Relaxed structures from a DFT study of a neutral C atom on N's site in clean AlN(10-10)

They can include metastable forms and reference structures, such as a clean host or a free molecule. Learned potentials proposed many of the starting structures, and made any amorphous part.

A slab (Al80CH16N79, net moment 1 μB), relaxed in r2SCAN+rVV10 with the first 48 atoms held:
176
Lattice="12.4152 0 0 0 9.9456 0 0 0 25" pbc="T T F"
H 0 4.48 6
H 3.104 4.48 6
H 6.208 4.48 6
H 9.311 4.48 6
H 0 9.453 6
H 3.104 9.453 6
H 6.208 9.453 6
H 9.311 9.453 6
H 0 2.213 6.542
H 3.104 2.213 6.542
H 6.208 2.213 6.542
H 9.311 2.213 6.542
H 0 7.186 6.542
H 3.104 7.186 6.542
H 6.208 7.186 6.542
H 9.311 7.186 6.542
Al 0 0 7.501
Al 3.104 0 7.501
Al 6.208 0 7.501
Al 9.311 0 7.501
N 0 1.898 7.501
N 3.104 1.898 7.501
N 6.208 1.898 7.501
N 9.311 1.898 7.501
Al 0 4.973 7.501
Al 3.104 4.973 7.501
Al 6.208 4.973 7.501
Al 9.311 4.973 7.501
N 0 6.871 7.501
N 3.104 6.871 7.501
N 6.208 6.871 7.501
N 9.311 6.871 7.501
Al 1.552 2.486 8.397
Al 4.656 2.486 8.397
Al 7.76 2.486 8.397
Al 10.863 2.486 8.397
N 1.552 4.385 8.397
N 4.656 4.385 8.397
N 7.76 4.385 8.397
N 10.863 4.385 8.397
Al 1.552 7.459 8.397
Al 4.656 7.459 8.397
Al 7.76 7.459 8.397
Al 10.863 7.459 8.397
N 1.552 9.357 8.397
N 4.656 9.357 8.397
N 7.76 9.357 8.397
N 10.863 9.357 8.397
N 1.553 1.88 10.176
N 4.656 1.88 10.175
N 7.759 1.88 10.176
N 10.863 1.88 10.176
Al 1.553 4.949 10.184
Al 4.656 4.949 10.184
Al 7.758 4.949 10.184
Al 10.863 4.949 10.184
N 1.553 6.852 10.175
N 4.656 6.852 10.175
N 7.759 6.852 10.175
N 10.863 6.852 10.175
Al 1.552 9.922 10.183
Al 4.656 9.922 10.183
Al 7.759 9.922 10.183
Al 10.863 9.922 10.183
Al 0.001 2.471 11.08
Al 3.104 2.471 11.081
Al 6.207 2.471 11.081
Al 9.311 2.471 11.08
N 0.001 4.367 11.089
N 3.105 4.367 11.091
N 6.207 4.367 11.091
N 9.31 4.367 11.089
Al 0 7.443 11.079
Al 3.104 7.443 11.08
Al 6.207 7.443 11.08
Al 9.311 7.443 11.079
N 0 9.339 11.087
N 3.104 9.339 11.088
N 6.207 9.339 11.088
N 9.311 9.339 11.087
N 0.001 1.88 12.871
N 3.105 1.879 12.872
N 6.206 1.879 12.872
N 9.31 1.88 12.871
Al 0.002 4.952 12.88
Al 3.106 4.952 12.883
Al 6.205 4.952 12.883
Al 9.309 4.952 12.88
N 0.001 6.852 12.87
N 3.105 6.852 12.872
N 6.207 6.852 12.872
N 9.311 6.852 12.87
Al 0 9.926 12.877
Al 3.104 9.925 12.878
Al 6.207 9.925 12.878
Al 9.311 9.926 12.877
Al 1.553 2.471 13.764
Al 4.656 2.472 13.767
Al 7.758 2.471 13.764
Al 10.863 2.471 13.761
N 1.555 4.366 13.778
N 4.656 4.368 13.786
N 7.756 4.366 13.778
N 10.863 4.366 13.769
Al 1.552 7.444 13.761
Al 4.656 7.443 13.765
Al 7.76 7.444 13.761
Al 10.863 7.445 13.759
N 1.551 9.339 13.771
N 4.656 9.338 13.772
N 7.76 9.339 13.771
N 10.863 9.34 13.77
N 1.554 1.88 15.561
N 4.656 1.877 15.562
N 7.758 1.88 15.561
N 10.863 1.877 15.558
Al 1.554 4.942 15.583
Al 4.656 4.945 15.595
Al 7.758 4.942 15.583
Al 10.863 4.946 15.571
N 1.551 6.846 15.557
N 4.656 6.848 15.565
N 7.761 6.846 15.557
N 10.863 6.85 15.555
Al 1.551 9.921 15.574
Al 4.656 9.918 15.575
Al 7.761 9.921 15.574
Al 10.863 9.919 15.575
Al -0.001 2.482 16.418
Al 3.108 2.475 16.431
Al 6.204 2.475 16.431
Al 9.312 2.482 16.418
Al -0.001 7.455 16.415
Al 3.099 7.456 16.414
Al 6.213 7.456 16.414
Al 9.312 7.455 16.415
N 3.102 9.338 16.448
N 6.209 9.338 16.448
N 3.107 4.365 16.484
N 6.205 4.365 16.484
N 9.314 4.369 16.453
N 12.413 4.369 16.453
N 0 9.341 16.454
N 9.311 9.341 16.454
N 3.095 1.832 18.25
N 6.217 1.832 18.25
N 9.314 1.855 18.252
N 12.413 1.855 18.252
Al 9.329 4.93 18.327
Al 12.397 4.93 18.327
N 3.083 6.847 18.251
N 6.228 6.847 18.251
N 9.318 6.829 18.251
N 12.409 6.829 18.251
Al 3.095 9.885 18.32
Al 6.217 9.885 18.32
Al 9.315 9.906 18.329
Al 12.412 9.906 18.329
Al 3.042 4.948 18.355
Al 6.269 4.948 18.355
Al 1.551 2.59 18.899
Al 7.761 2.591 18.899
Al 10.863 2.594 18.898
Al 1.536 7.579 18.898
Al 4.656 7.555 18.888
Al 7.775 7.579 18.898
Al 10.863 7.574 18.895
Al 4.656 2.479 18.98
N 1.508 4.338 19.111
N 7.803 4.338 19.111
N 10.863 4.341 19.102
N 1.544 9.325 19.104
N 4.656 9.312 19.086
N 7.768 9.325 19.104
N 10.863 9.321 19.097
C 4.656 4.342 19.219

A slab (Al80CH16N79, net moment 1 μB), relaxed in r2SCAN+rVV10 with the first 48 atoms held:
176
Lattice="12.4152 0 0 0 9.9456 0 0 0 25" pbc="T T F"
H 0 4.48 6
H 3.104 4.48 6
H 6.208 4.48 6
H 9.311 4.48 6
H 0 9.453 6
H 3.104 9.453 6
H 6.208 9.453 6
H 9.311 9.453 6
H 0 2.213 6.542
H 3.104 2.213 6.542
H 6.208 2.213 6.542
H 9.311 2.213 6.542
H 0 7.186 6.542
H 3.104 7.186 6.542
H 6.208 7.186 6.542
H 9.311 7.186 6.542
Al 0 0 7.501
Al 3.104 0 7.501
Al 6.208 0 7.501
Al 9.311 0 7.501
N 0 1.898 7.501
N 3.104 1.898 7.501
N 6.208 1.898 7.501
N 9.311 1.898 7.501
Al 0 4.973 7.501
Al 3.104 4.973 7.501
Al 6.208 4.973 7.501
Al 9.311 4.973 7.501
N 0 6.871 7.501
N 3.104 6.871 7.501
N 6.208 6.871 7.501
N 9.311 6.871 7.501
Al 1.552 2.486 8.397
Al 4.656 2.486 8.397
Al 7.76 2.486 8.397
Al 10.863 2.486 8.397
N 1.552 4.385 8.397
N 4.656 4.385 8.397
N 7.76 4.385 8.397
N 10.863 4.385 8.397
Al 1.552 7.459 8.397
Al 4.656 7.459 8.397
Al 7.76 7.459 8.397
Al 10.863 7.459 8.397
N 1.552 9.357 8.397
N 4.656 9.357 8.397
N 7.76 9.357 8.397
N 10.863 9.357 8.397
N 1.552 1.88 10.175
N 4.656 1.88 10.175
N 7.76 1.88 10.175
N 10.863 1.88 10.175
Al 1.552 4.949 10.183
Al 4.655 4.949 10.184
Al 7.759 4.949 10.183
Al 10.863 4.949 10.183
N 1.552 6.853 10.175
N 4.655 6.853 10.175
N 7.759 6.853 10.175
N 10.863 6.853 10.175
Al 1.552 9.922 10.184
Al 4.655 9.922 10.184
Al 7.759 9.922 10.184
Al 10.864 9.922 10.184
Al 0 2.471 11.08
Al 3.104 2.471 11.08
Al 6.208 2.471 11.08
Al 9.311 2.47 11.081
N 0 4.367 11.088
N 3.104 4.367 11.088
N 6.208 4.367 11.088
N 9.311 4.366 11.088
Al 0 7.444 11.08
Al 3.104 7.444 11.081
Al 6.207 7.444 11.08
Al 9.311 7.444 11.08
N 0 9.339 11.089
N 3.104 9.339 11.09
N 6.207 9.339 11.089
N 9.311 9.34 11.089
N 0 1.879 12.87
N 3.104 1.879 12.871
N 6.208 1.879 12.87
N 9.311 1.88 12.874
Al 0.001 4.952 12.878
Al 3.104 4.952 12.879
Al 6.207 4.952 12.878
Al 9.311 4.952 12.878
N 0 6.852 12.871
N 3.104 6.852 12.872
N 6.207 6.852 12.871
N 9.311 6.852 12.871
Al 0.001 9.926 12.881
Al 3.104 9.926 12.881
Al 6.206 9.926 12.881
Al 9.311 9.926 12.88
Al 1.552 2.471 13.764
Al 4.656 2.47 13.764
Al 7.757 2.47 13.765
Al 10.866 2.47 13.765
N 1.551 4.367 13.773
N 4.656 4.367 13.773
N 7.759 4.366 13.772
N 10.863 4.366 13.772
Al 1.552 7.444 13.763
Al 4.655 7.444 13.763
Al 7.759 7.444 13.761
Al 10.863 7.445 13.761
N 1.553 9.338 13.777
N 4.655 9.338 13.777
N 7.759 9.34 13.775
N 10.864 9.34 13.775
N 1.549 1.877 15.555
N 4.658 1.877 15.555
N 7.756 1.878 15.564
N 10.866 1.879 15.564
Al 1.552 4.941 15.577
Al 4.655 4.941 15.577
Al 7.759 4.942 15.574
Al 10.864 4.943 15.574
N 1.55 6.849 15.562
N 4.658 6.849 15.562
N 7.759 6.849 15.558
N 10.864 6.849 15.558
Al 1.552 9.924 15.582
Al 4.656 9.924 15.581
Al 7.76 9.921 15.579
Al 10.863 9.921 15.579
Al 0.008 2.473 16.435
Al 3.104 2.473 16.44
Al 6.2 2.472 16.435
Al 9.311 2.479 16.417
Al 3.104 7.442 16.423
Al 6.209 7.46 16.416
Al 9.311 7.456 16.415
Al 12.413 7.46 16.416
N -0.001 4.362 16.457
N 3.103 4.373 16.458
N 6.208 4.361 16.456
N 9.311 4.366 16.456
N -0.001 9.345 16.462
N 3.104 9.336 16.465
N 6.209 9.344 16.462
N 9.312 9.341 16.458
N 6.219 6.821 18.246
N 9.312 6.827 18.25
N 12.404 6.823 18.246
N 9.312 1.849 18.254
N 6.244 1.851 18.282
N 12.38 1.852 18.282
Al 3.103 4.889 18.336
Al 6.225 4.929 18.311
Al 9.311 4.934 18.326
Al 12.397 4.932 18.312
N 3.104 6.802 18.258
Al 6.214 9.896 18.34
Al 9.312 9.895 18.336
Al 12.41 9.897 18.34
C 3.103 1.924 18.367
Al 3.105 9.846 18.354
Al 7.782 2.6 18.902
Al 10.842 2.601 18.902
Al 1.548 7.526 18.9
Al 4.661 7.527 18.9
Al 7.763 7.562 18.898
Al 10.859 7.563 18.898
Al 1.474 2.603 19.011
Al 4.734 2.597 19.012
N 7.766 4.349 19.101
N 10.856 4.35 19.101
N 1.526 4.376 19.122
N 4.68 4.37 19.12
N 1.542 9.277 19.097
N 4.668 9.277 19.099
N 7.764 9.307 19.105
N 10.86 9.309 19.105

A slab (Al80CH16N79, net moment 1 μB), relaxed in r2SCAN+rVV10 with the first 48 atoms held:
176
Lattice="12.4152 0 0 0 9.9456 0 0 0 25" pbc="T T F"
H 0 4.48 6
H 3.104 4.48 6
H 6.208 4.48 6
H 9.311 4.48 6
H 0 9.453 6
H 3.104 9.453 6
H 6.208 9.453 6
H 9.311 9.453 6
H 0 2.213 6.542
H 3.104 2.213 6.542
H 6.208 2.213 6.542
H 9.311 2.213 6.542
H 0 7.186 6.542
H 3.104 7.186 6.542
H 6.208 7.186 6.542
H 9.311 7.186 6.542
Al 0 0 7.501
Al 3.104 0 7.501
Al 6.208 0 7.501
Al 9.311 0 7.501
N 0 1.898 7.501
N 3.104 1.898 7.501
N 6.208 1.898 7.501
N 9.311 1.898 7.501
Al 0 4.973 7.501
Al 3.104 4.973 7.501
Al 6.208 4.973 7.501
Al 9.311 4.973 7.501
N 0 6.871 7.501
N 3.104 6.871 7.501
N 6.208 6.871 7.501
N 9.311 6.871 7.501
Al 1.552 2.486 8.397
Al 4.656 2.486 8.397
Al 7.76 2.486 8.397
Al 10.863 2.486 8.397
N 1.552 4.385 8.397
N 4.656 4.385 8.397
N 7.76 4.385 8.397
N 10.863 4.385 8.397
Al 1.552 7.459 8.397
Al 4.656 7.459 8.397
Al 7.76 7.459 8.397
Al 10.863 7.459 8.397
N 1.552 9.357 8.397
N 4.656 9.357 8.397
N 7.76 9.357 8.397
N 10.863 9.357 8.397
N 1.552 1.88 10.176
N 4.654 1.88 10.176
N 7.76 1.88 10.174
N 10.864 1.88 10.175
Al 1.553 4.949 10.186
Al 4.654 4.948 10.186
Al 7.761 4.95 10.181
Al 10.866 4.949 10.184
N 1.551 6.852 10.176
N 4.654 6.852 10.176
N 7.76 6.853 10.174
N 10.864 6.852 10.175
Al 1.551 9.922 10.184
Al 4.654 9.922 10.184
Al 7.759 9.922 10.183
Al 10.863 9.922 10.183
Al 0 2.47 11.081
Al 3.102 2.472 11.084
Al 6.207 2.471 11.077
Al 9.312 2.471 11.077
N 0.002 4.367 11.094
N 3.102 4.367 11.098
N 6.21 4.366 11.083
N 9.313 4.367 11.086
Al -0.001 7.443 11.081
Al 3.102 7.441 11.084
Al 6.208 7.444 11.077
Al 9.312 7.444 11.078
N -0.001 9.339 11.089
N 3.102 9.338 11.088
N 6.208 9.339 11.086
N 9.311 9.34 11.087
N 3.1 1.881 12.875
N 6.209 1.879 12.867
N 9.312 1.879 12.867
N 12.413 1.881 12.872
Al 3.105 4.948 12.897
Al -0.001 4.952 12.887
Al 6.214 4.952 12.87
Al 9.315 4.954 12.874
N 3.101 6.847 12.877
N 12.411 6.85 12.873
N 6.21 6.851 12.867
N 9.312 6.853 12.87
Al 3.101 9.925 12.879
Al 6.206 9.926 12.876
Al 9.311 9.926 12.877
Al 12.414 9.927 12.879
Al 1.548 2.466 13.774
Al 4.657 2.466 13.766
Al 7.76 2.472 13.756
Al 10.86 2.472 13.762
N 1.549 4.367 13.803
N 4.671 4.364 13.767
N 7.766 4.368 13.767
N 10.861 4.368 13.779
Al 1.547 7.443 13.763
Al 4.658 7.446 13.756
Al 7.759 7.446 13.759
Al 10.861 7.446 13.764
N 1.549 9.333 13.768
N 4.654 9.334 13.762
N 7.758 9.34 13.771
N 10.861 9.34 13.775
N 4.668 1.831 15.546
N 1.527 1.838 15.553
N 7.761 1.877 15.553
N 10.853 1.879 15.559
Al 7.776 4.95 15.568
Al 10.845 4.949 15.583
Al 1.493 4.971 15.617
Al 4.71 4.966 15.571
N 1.523 6.872 15.566
N 4.674 6.876 15.554
N 7.762 6.854 15.558
N 10.852 6.853 15.564
Al 1.541 9.89 15.578
Al 4.655 9.887 15.573
Al 7.757 9.922 15.574
Al 10.855 9.923 15.578
Al 3.098 2.411 16.399
Al 6.204 2.478 16.398
Al 9.304 2.486 16.418
Al 12.406 2.479 16.415
N 6.246 4.365 16.45
Al 3.099 7.418 16.424
Al 6.215 7.467 16.416
Al 9.305 7.462 16.422
Al 12.394 7.465 16.43
C 3.128 4.348 16.474
N 9.306 4.37 16.468
N 12.372 4.366 16.483
N 3.098 9.318 16.463
N 6.213 9.343 16.462
N 9.305 9.346 16.461
N 12.398 9.343 16.469
N 6.194 1.868 18.243
N 3.079 1.827 18.261
N 9.295 1.864 18.258
N 12.397 1.87 18.255
Al 6.205 4.939 18.3
Al 9.292 4.935 18.344
N 6.195 6.835 18.258
N 9.297 6.835 18.263
N 12.398 6.833 18.272
N 3.082 6.869 18.309
Al 3.088 9.889 18.339
Al 6.201 9.915 18.328
Al 9.298 9.911 18.334
Al 12.396 9.919 18.337
Al 12.384 4.933 18.354
Al 3.041 4.999 18.429
Al 4.625 2.592 18.84
Al 1.542 2.601 18.879
Al 7.742 2.606 18.893
Al 10.846 2.604 18.903
Al 1.518 7.602 18.918
Al 4.656 7.597 18.903
Al 7.747 7.579 18.901
Al 10.845 7.579 18.908
N 4.629 4.352 19.054
N 7.734 4.354 19.109
N 10.836 4.351 19.124
N 1.527 9.344 19.116
N 4.653 9.34 19.106
N 7.747 9.328 19.102
N 10.847 9.329 19.105
N 1.512 4.347 19.16

A slab (Al80CH16N79, net moment 1 μB), relaxed in r2SCAN+rVV10 with the first 48 atoms held:
176
Lattice="12.4152 0 0 0 9.9456 0 0 0 25" pbc="T T F"
H 0 4.48 6
H 3.104 4.48 6
H 6.208 4.48 6
H 9.311 4.48 6
H 0 9.453 6
H 3.104 9.453 6
H 6.208 9.453 6
H 9.311 9.453 6
H 0 2.213 6.542
H 3.104 2.213 6.542
H 6.208 2.213 6.542
H 9.311 2.213 6.542
H 0 7.186 6.542
H 3.104 7.186 6.542
H 6.208 7.186 6.542
H 9.311 7.186 6.542
Al 0 0 7.501
Al 3.104 0 7.501
Al 6.208 0 7.501
Al 9.311 0 7.501
N 0 1.898 7.501
N 3.104 1.898 7.501
N 6.208 1.898 7.501
N 9.311 1.898 7.501
Al 0 4.973 7.501
Al 3.104 4.973 7.501
Al 6.208 4.973 7.501
Al 9.311 4.973 7.501
N 0 6.871 7.501
N 3.104 6.871 7.501
N 6.208 6.871 7.501
N 9.311 6.871 7.501
Al 1.552 2.486 8.397
Al 4.656 2.486 8.397
Al 7.76 2.486 8.397
Al 10.863 2.486 8.397
N 1.552 4.385 8.397
N 4.656 4.385 8.397
N 7.76 4.385 8.397
N 10.863 4.385 8.397
Al 1.552 7.459 8.397
Al 4.656 7.459 8.397
Al 7.76 7.459 8.397
Al 10.863 7.459 8.397
N 1.552 9.357 8.397
N 4.656 9.357 8.397
N 7.76 9.357 8.397
N 10.863 9.357 8.397
N 1.546 1.879 10.17
N 4.656 1.88 10.173
N 7.765 1.879 10.171
N 10.863 1.88 10.177
Al 4.656 4.95 10.184
Al 10.863 4.949 10.185
Al 1.55 4.95 10.183
Al 7.761 4.95 10.184
N 1.551 6.853 10.177
N 4.656 6.852 10.177
N 7.761 6.853 10.177
N 10.863 6.853 10.177
Al 1.551 9.921 10.184
Al 4.656 9.921 10.184
Al 7.761 9.921 10.184
Al 10.863 9.923 10.185
Al -0.001 2.47 11.084
Al 3.097 2.472 11.068
Al 6.214 2.472 11.068
Al 9.312 2.47 11.084
N 0 4.367 11.092
N 3.102 4.369 11.088
N 6.209 4.368 11.088
N 9.312 4.367 11.092
Al 0 7.444 11.083
Al 3.104 7.443 11.081
Al 6.208 7.442 11.081
Al 9.312 7.444 11.083
N 0 9.34 11.093
N 3.104 9.337 11.09
N 6.208 9.337 11.089
N 9.312 9.34 11.093
N 3.087 1.877 12.846
N 6.222 1.877 12.847
N 9.312 1.881 12.877
N 12.414 1.882 12.877
Al -0.001 4.951 12.884
Al 3.098 4.952 12.88
Al 6.213 4.95 12.88
Al 9.312 4.951 12.883
N 0 6.853 12.876
N 3.102 6.853 12.875
N 6.21 6.852 12.875
N 9.312 6.852 12.876
Al -0.001 9.929 12.884
Al 3.099 9.928 12.878
Al 6.214 9.928 12.878
Al 9.313 9.928 12.884
Al 4.653 2.463 13.712
Al 1.553 2.469 13.774
Al 7.757 2.467 13.774
Al 10.863 2.471 13.773
N 1.551 4.367 13.782
N 4.655 4.373 13.77
N 7.76 4.365 13.781
N 10.863 4.367 13.782
Al 1.55 7.448 13.768
Al 4.656 7.43 13.768
Al 7.761 7.445 13.768
Al 10.863 7.446 13.768
N 1.552 9.343 13.782
N 4.657 9.337 13.776
N 7.76 9.341 13.782
N 10.864 9.341 13.782
N 1.512 1.877 15.576
N 7.799 1.874 15.576
N 10.863 1.877 15.574
C 4.652 1.964 15.594
Al 1.541 4.95 15.584
Al 4.654 4.913 15.591
Al 7.768 4.945 15.583
Al 10.863 4.949 15.585
N 4.657 6.842 15.57
N 1.549 6.855 15.567
N 7.763 6.851 15.567
N 10.864 6.852 15.566
Al 1.544 9.924 15.587
Al 4.663 9.863 15.587
Al 7.771 9.921 15.587
Al 10.864 9.92 15.589
Al 9.327 2.484 16.442
Al 12.4 2.486 16.442
Al 3.102 7.443 16.431
Al 6.212 7.441 16.432
Al 9.315 7.456 16.429
Al 12.413 7.458 16.429
Al 3.032 2.486 16.478
Al 6.278 2.473 16.481
N 3.084 4.383 16.48
N 6.223 4.373 16.477
N 9.316 4.37 16.471
N 12.41 4.372 16.471
N 3.1 9.344 16.473
N 6.218 9.339 16.476
N 9.316 9.339 16.473
N 12.414 9.341 16.472
N 3.071 1.854 18.322
N 6.24 1.851 18.325
N 9.316 1.856 18.285
N 12.411 1.857 18.285
Al 9.316 4.932 18.343
Al 12.411 4.933 18.344
N 3.104 6.828 18.269
N 6.208 6.826 18.269
N 9.316 6.827 18.264
N 12.412 6.828 18.264
Al -0.001 9.901 18.35
Al 3.101 4.93 18.354
Al 6.209 4.927 18.354
Al 3.097 9.905 18.362
Al 6.217 9.902 18.364
Al 9.313 9.899 18.351
Al 4.655 2.588 18.888
Al 10.863 2.597 18.927
Al 1.549 7.559 18.911
Al 4.656 7.568 18.909
Al 7.764 7.557 18.911
Al 10.864 7.568 18.91
Al 1.533 2.605 18.958
Al 7.778 2.603 18.958
N 4.655 4.338 19.102
N 10.863 4.347 19.117
N 1.544 4.359 19.122
N 7.766 4.357 19.121
N 1.547 9.306 19.114
N 4.656 9.316 19.109
N 7.766 9.303 19.117
N 10.864 9.315 19.117

A slab (Al80CH16N79, net moment 1 μB), relaxed in r2SCAN+rVV10 with the first 48 atoms held:
176
Lattice="12.4152 0 0 0 9.9456 0 0 0 25" pbc="T T F"
H 0 4.48 6
H 3.104 4.48 6
H 6.208 4.48 6
H 9.311 4.48 6
H 0 9.453 6
H 3.104 9.453 6
H 6.208 9.453 6
H 9.311 9.453 6
H 0 2.213 6.542
H 3.104 2.213 6.542
H 6.208 2.213 6.542
H 9.311 2.213 6.542
H 0 7.186 6.542
H 3.104 7.186 6.542
H 6.208 7.186 6.542
H 9.311 7.186 6.542
Al 0 0 7.501
Al 3.104 0 7.501
Al 6.208 0 7.501
Al 9.311 0 7.501
N 0 1.898 7.501
N 3.104 1.898 7.501
N 6.208 1.898 7.501
N 9.311 1.898 7.501
Al 0 4.973 7.501
Al 3.104 4.973 7.501
Al 6.208 4.973 7.501
Al 9.311 4.973 7.501
N 0 6.871 7.501
N 3.104 6.871 7.501
N 6.208 6.871 7.501
N 9.311 6.871 7.501
Al 1.552 2.486 8.397
Al 4.656 2.486 8.397
Al 7.76 2.486 8.397
Al 10.863 2.486 8.397
N 1.552 4.385 8.397
N 4.656 4.385 8.397
N 7.76 4.385 8.397
N 10.863 4.385 8.397
Al 1.552 7.459 8.397
Al 4.656 7.459 8.397
Al 7.76 7.459 8.397
Al 10.863 7.459 8.397
N 1.552 9.357 8.397
N 4.656 9.357 8.397
N 7.76 9.357 8.397
N 10.863 9.357 8.397
N 1.538 1.877 10.155
N 4.67 1.877 10.155
N 7.761 1.878 10.178
N 10.862 1.878 10.178
Al 7.76 4.944 10.186
Al 10.862 4.944 10.186
Al 1.546 4.953 10.182
Al 4.662 4.953 10.182
N 7.76 6.849 10.178
N 10.863 6.849 10.178
N 1.549 6.857 10.179
N 4.658 6.857 10.179
Al 1.549 9.924 10.187
Al 4.659 9.924 10.187
Al 7.761 9.921 10.186
Al 10.862 9.921 10.186
Al 3.104 2.487 11.025
Al 0.001 2.462 11.09
Al 6.207 2.462 11.09
Al 9.311 2.464 11.087
N 0 4.361 11.094
N 3.104 4.389 11.074
N 6.208 4.361 11.094
N 9.311 4.362 11.095
Al 3.104 7.427 11.091
Al 6.211 7.441 11.086
Al 9.311 7.439 11.085
Al 12.412 7.441 11.086
N -0.001 9.337 11.097
N 3.104 9.341 11.107
N 6.209 9.337 11.097
N 9.311 9.335 11.095
N 6.252 1.864 12.884
N 9.311 1.868 12.881
N 12.371 1.865 12.884
C 3.104 1.951 12.874
Al 3.104 4.913 12.887
Al 6.215 4.941 12.885
Al 9.311 4.946 12.887
Al 12.408 4.941 12.885
N 3.104 6.834 12.885
N 6.211 6.842 12.879
N 9.311 6.844 12.878
N 12.412 6.842 12.879
Al 3.104 9.861 12.919
Al 6.219 9.916 12.889
Al 9.311 9.915 12.889
Al 12.404 9.916 12.889
Al 1.482 2.444 13.808
Al 4.725 2.443 13.808
Al 7.778 2.462 13.782
Al 10.845 2.462 13.782
N 1.54 4.356 13.792
N 4.667 4.355 13.791
N 7.764 4.358 13.788
N 10.859 4.358 13.788
Al 1.547 7.417 13.779
Al 4.661 7.417 13.779
Al 7.762 7.432 13.776
Al 10.861 7.432 13.776
N 1.54 9.32 13.796
N 4.668 9.32 13.797
N 7.763 9.324 13.79
N 10.859 9.325 13.79
N 1.527 1.86 15.61
N 4.681 1.86 15.61
N 7.766 1.864 15.583
N 10.857 1.865 15.583
Al 1.549 4.927 15.6
Al 4.658 4.927 15.6
Al 7.762 4.933 15.594
Al 10.861 4.933 15.594
N 1.55 6.833 15.578
N 4.658 6.833 15.578
N 7.761 6.837 15.575
N 10.862 6.837 15.575
Al 1.545 9.905 15.606
Al 4.663 9.905 15.606
Al 7.762 9.904 15.595
Al 10.861 9.904 15.595
Al 3.104 2.462 16.43
Al 9.311 2.468 16.448
Al 3.104 7.439 16.435
Al 6.211 7.438 16.438
Al 9.311 7.442 16.437
Al 12.412 7.439 16.438
Al 6.223 2.469 16.458
Al 12.399 2.469 16.458
N 3.104 4.349 16.472
N 6.213 4.355 16.478
N 9.311 4.354 16.477
N 12.41 4.355 16.479
N 3.104 9.326 16.472
N 6.214 9.323 16.479
N 9.311 9.327 16.479
N 12.409 9.323 16.479
N 3.104 1.838 18.276
N 6.215 1.838 18.293
N 9.311 1.84 18.287
N 12.408 1.838 18.293
Al 3.104 4.91 18.348
N -0.001 6.811 18.275
N 3.104 6.81 18.271
N 6.209 6.811 18.275
N 9.311 6.812 18.273
Al 6.209 4.913 18.353
Al 9.311 4.914 18.351
Al 12.413 4.913 18.353
Al 3.104 9.885 18.351
Al 6.211 9.884 18.357
Al 9.311 9.884 18.356
Al 12.412 9.884 18.357
Al 1.552 2.578 18.916
Al 4.655 2.578 18.916
Al 7.763 2.581 18.935
Al 10.86 2.581 18.935
Al 7.76 7.55 18.918
Al 10.863 7.55 18.918
Al 1.552 7.55 18.914
Al 4.655 7.55 18.914
N 1.552 4.328 19.113
N 4.656 4.328 19.113
N 7.761 4.332 19.122
N 10.862 4.332 19.122
N 1.552 9.299 19.114
N 4.655 9.299 19.114
N 7.761 9.298 19.123
N 10.862 9.298 19.123
